Relaxed structures: β-In0.25Ga1.75O3/β-Al0.5In0.5GaO3 on β-In0.25Ga1.75O3(010)

Each layer is strained to the substrate's lattice, and an alloy is one ordered cell. In a superlattice, the layers' middles were held while the interfaces relaxed.

A superlattice of the two layers (Al7Ga39In10O84), relaxed in r2SCAN:
140
Lattice="5.861 0 0 -2.866 12.1013 0 0 0 21.6826" pbc="T T T"
Ga 4.375 1.018 0.041
In 3.012 4.104 0.003
O 0.141 6.055 0.033
Ga -1.411 11.012 0.043
O 0.168 1.841 0.084
O 2.738 1.938 0.064
O 0.209 10.057 0.054
O 2.791 10.201 0.079
O -1.263 8.11 1.401
Ga 0.052 4.96 1.534
Ga 2.987 7.27 1.502
O 1.455 8.315 1.475
Al 1.343 1.807 1.589
O 1.495 3.789 1.554
O 4.378 4.016 1.562
Al 1.625 10.257 1.584
O -1.37 12.059 1.561
O 1.479 12.096 1.57
Ga 4.384 1.03 3.106
O 0.198 1.824 3.117
O 2.725 1.925 3.099
In 2.981 4.108 3.1
O 0.144 5.892 3.13
O 2.929 6.273 3.076
In 0.003 8.02 3.068
O 0.266 10.176 3.108
O 2.796 10.234 3.111
Ga -1.403 11.062 3.112
O 4.368 0.038 4.662
Al 1.328 1.788 4.662
O 1.49 3.745 4.662
O 4.345 3.953 4.662
Ga 0.028 4.873 4.662
Ga 2.967 7.228 4.662
O -1.35 8.148 4.662
O 1.505 8.356 4.662
Al 1.667 10.313 4.662
O -1.373 12.063 4.662
Ga 4.389 1.033 6.216
O 0.199 1.833 6.216
O 2.722 1.909 6.216
In 2.975 4.069 6.216
O 0.111 5.876 6.216
O 2.884 6.225 6.216
In 0.02 8.032 6.216
O 0.273 10.192 6.216
O 2.796 10.269 6.216
Ga -1.393 11.069 6.216
O 4.358 0.015 7.759
Al 1.339 1.795 7.75
O 1.499 3.754 7.771
O 4.342 3.971 7.769
Ga 0.033 4.875 7.766
Ga 2.968 7.241 7.773
O -1.346 8.164 7.788
O 1.491 8.35 7.779
Al 1.656 10.288 7.754
O -1.375 12.057 7.773
Ga 4.366 1.011 9.305
O 0.16 1.841 9.254
O 2.732 1.933 9.275
In 2.989 4.113 9.331
O 0.137 5.897 9.297
O 0.262 10.171 9.328
O 2.783 10.22 9.316
Ga -1.413 11.036 9.306
O 2.929 6.28 9.355
In -0.001 8.018 9.373
Ga 1.3 1.81 10.84
Al 1.616 10.255 10.845
O 4.347 0.003 10.861
O 1.51 3.845 10.883
O 4.386 4.008 10.871
Ga 0.043 4.98 10.897
Ga 2.983 7.272 10.928
O -1.375 12.008 10.871
O -1.272 8.117 11.034
O 1.448 8.312 10.961
Ga 4.36 1.001 12.406
O 0.132 1.858 12.407
O 2.745 1.943 12.428
In 3.021 4.104 12.432
O 0.132 6.064 12.401
O 2.925 6.24 12.447
O 0.207 10.054 12.381
O 2.778 10.19 12.358
Ga -1.421 10.987 12.402
Ga 0.004 8.056 12.472
Ga 1.612 10.212 13.941
O 4.326 0.014 13.965
Ga 1.315 1.811 13.956
O 1.51 3.881 13.969
O 4.419 4.059 13.968
Ga 0.066 5.055 13.959
Ga 3.007 7.277 13.968
O -1.21 8.09 13.984
O 1.389 8.22 13.96
O -1.393 11.978 13.961
Ga 4.358 1.012 15.509
O 0.136 1.855 15.509
O 2.746 1.96 15.509
In 3.024 4.144 15.509
O 0.14 6.068 15.509
O 2.957 6.281 15.509
Ga -0.012 8.022 15.509
O 0.187 10.015 15.509
O 2.81 10.109 15.509
Ga -1.423 10.978 15.509
O 4.327 0.004 17.052
Ga 1.319 1.823 17.052
O 1.514 3.886 17.052
O 4.415 4.054 17.052
Ga 0.062 5.051 17.052
Ga 3.004 7.287 17.052
O -1.205 8.083 17.052
O 1.381 8.207 17.052
Ga 1.597 10.189 17.052
O -1.386 11.985 17.052
Ga 4.358 1.013 18.601
O 0.14 1.851 18.609
O 2.747 1.959 18.602
In 3.024 4.132 18.6
O 0.143 6.07 18.602
O 2.953 6.275 18.592
Ga -0.009 8.034 18.587
O 0.189 10.02 18.607
O 2.807 10.122 18.614
Ga -1.42 10.987 18.606
O 1.506 3.873 20.148
O 4.416 4.051 20.149
Ga 3.008 7.273 20.136
O -1.204 8.08 20.122
O 4.333 0.032 20.159
Ga 1.303 1.813 20.176
Ga 0.062 5.056 20.151
O 1.396 8.226 20.155
Ga 1.618 10.222 20.182
O -1.383 11.987 20.155
Ga 0.007 8.054 21.639
O 2.928 6.24 21.663
